Relaxed point defects in Hg3ZnS4 (P-43m)

Each is one defect in a periodic cell, named by the atoms that it adds and removes. Nearby atoms may have rearranged, and its site needn't be the most stable one. Unless it was free, the lattice is the bulk crystal's, which may come from another functional.

One interstitial K atom (Hg18KS24Zn6, charge +1), loosely relaxed in r2SCAN+rVV10:
49
Lattice="-5.7574 -5.7574 5.7574 -5.7574 5.7574 5.7574 -5.7574 0 -11.5148" pbc="T T T"
Hg -8.301 0.074 -8.691
S -7.123 1.505 -7.057
Hg -9.925 -3.02 -5.909
Zn -5.708 0.14 -5.847
Hg -8.7 2.99 -5.59
S -7.194 -1.196 -4.662
S -10.193 1.332 -4.429
S -4.301 1.341 -4.445
S -10.353 -4.684 -4.27
Hg -5.531 -1.769 -3.032
Hg -2.652 0.058 -2.968
Hg -11.565 -2.801 -2.891
Hg -8.611 0.049 -2.92
Hg -11.655 2.746 -2.904
Hg -14.246 -0.076 -2.771
S -10.045 -1.414 -1.404
S -7.021 1.344 -1.401
S -12.887 1.336 -1.266
S -10.285 4.256 -1.288
S -4.159 -1.248 -1.182
Hg -8.489 -2.996 -0.119
Zn -11.375 -0.054 -0.116
Zn -5.703 0.056 0.041
Hg -8.646 2.606 0.061
S -7.194 -1.25 1.256
S -7.116 4.286 1.288
S -12.829 -1.311 1.405
S -4.33 1.312 1.421
S -10.289 1.391 1.433
K -13.265 1.737 1.628
Hg -5.836 -2.799 2.615
Hg -11.414 -2.888 2.801
Hg -8.757 0.024 2.865
Hg -5.692 2.876 2.856
Hg -14.044 -0.47 3.667
S -4.449 -1.17 4.183
S -7.12 1.342 4.309
S -7.015 -4.356 4.365
S -10.121 -1.414 4.431
S -12.551 1.353 4.444
S -4.411 4.382 4.397
Hg -8.628 -2.971 5.745
Zn -5.793 0.058 5.688
Zn -5.869 5.615 5.705
Zn -11.425 -0.108 5.844
Hg -8.697 2.567 5.786
S -7.101 -1.339 7.022
S -7.186 4.255 7.03
S -10.16 1.217 7.258

One interstitial K atom (Hg18KS24Zn6, charge -1), loosely relaxed in r2SCAN+rVV10:
49
Lattice="-5.7574 -5.7574 5.7574 -5.7574 5.7574 5.7574 -5.7574 0 -11.5148" pbc="T T T"
Hg -8.729 0.065 -8.431
S -6.974 1.279 -7.183
Zn -5.644 -0.052 -5.867
Hg -8.54 -2.774 -5.813
S -10.117 -4.382 -4.556
S -4.324 1.281 -4.49
Hg -8.357 2 -4.51
S -7.066 -1.291 -4.405
S -10.572 0.85 -4.107
Hg -11.471 -2.951 -3.077
Hg -11.53 2.92 -3.149
Hg -2.931 -0.031 -2.826
Hg -8.494 -0.282 -2.505
S -12.923 1.432 -1.459
S -10.117 4.288 -1.454
S -7.222 -4.306 -1.359
S -6.887 1.324 -1.397
S -4.469 -1.35 -1.332
S -10.279 -1.37 -1.214
K -13.321 -1.628 -0.747
Hg -8.192 3.08 -0.234
Zn -11.248 0.533 -0.077
Hg -8.549 -2.802 0.106
Zn -5.744 -0.002 0.095
S -9.822 1.761 1.252
S -1.429 -1.191 1.373
S -4.439 1.331 1.449
S -7.015 4.572 1.391
S -7.186 -1.205 1.459
S -12.26 -0.433 1.768
Hg -11.749 -2.852 2.259
Hg -14.495 -0.125 2.742
Hg -11.529 2.786 2.85
Hg -5.878 -2.856 2.888
Hg -8.967 0.022 2.904
Hg -5.788 2.873 2.934
S -7.278 -4.281 4.431
S -10.382 -1.402 4.362
S -7.221 1.3 4.367
S -4.61 4.485 4.444
S -4.532 -1.369 4.464
Zn -5.9 -5.624 5.699
Zn -11.536 0.138 5.668
Hg -8.507 3.01 5.672
Hg -8.885 -2.771 5.775
Zn -6.026 -0.11 5.754
S -10.237 1.578 6.975
S -7.353 -1.396 7.231
Hg -9.033 0.127 8.557

One interstitial K atom (Hg18KS24Zn6, atomic moments summing to 0.7 μB), loosely relaxed in r2SCAN+rVV10:
49
Lattice="-5.7574 -5.7574 5.7574 -5.7574 5.7574 5.7574 -5.7574 0 -11.5148" pbc="T T T"
Hg -8.767 0.192 -8.179
S -6.741 1.271 -7.303
S -10.225 -1.405 -6.964
Hg -8.28 -2.817 -5.841
Zn -5.627 -0.085 -5.784
Hg -7.769 2.028 -4.837
S -10.02 -4.456 -4.587
S -10.301 1.395 -4.491
S -4.313 1.327 -4.425
S -7.12 -1.225 -4.345
Hg -11.225 -2.715 -3.438
Hg -11.615 2.926 -2.991
Hg -5.828 -2.82 -2.817
Hg -2.945 -0.038 -2.775
Hg -8.869 0.063 -2.778
S -12.946 1.296 -1.524
K -13.4 -1.665 -1.362
S -7.013 1.277 -1.389
S -10.272 -1.342 -1.311
S -10.116 4.228 -1.324
S -4.385 -1.408 -1.25
Hg -8.61 -2.846 -0.043
Zn -11.436 0.352 0.007
Hg -8.287 2.919 -0.043
Zn -5.715 -0.017 0.054
Zn -0.236 0.106 0.108
S -10.071 1.635 1.322
S -7.253 -1.203 1.352
S -4.366 1.322 1.424
S -7.053 4.55 1.401
S -1.533 -1.168 1.527
S -12.607 -1.051 1.481
Hg -14.555 -0.228 2.811
Hg -5.825 2.798 2.831
Hg -11.375 -2.876 2.874
Hg -5.92 -2.641 2.881
Hg -8.995 0 2.862
S -7.207 1.25 4.316
S -12.998 1.371 4.299
S -7.192 -4.285 4.411
S -10.224 -1.345 4.545
S -4.754 4.318 4.639
Zn -11.608 0.17 5.681
Hg -8.257 2.964 5.715
Zn -5.882 -0.011 5.77
Hg -8.588 -2.809 5.955
S -10.265 1.645 6.949
S -7.245 -1.155 7.242
Hg -9.924 0.162 8.748
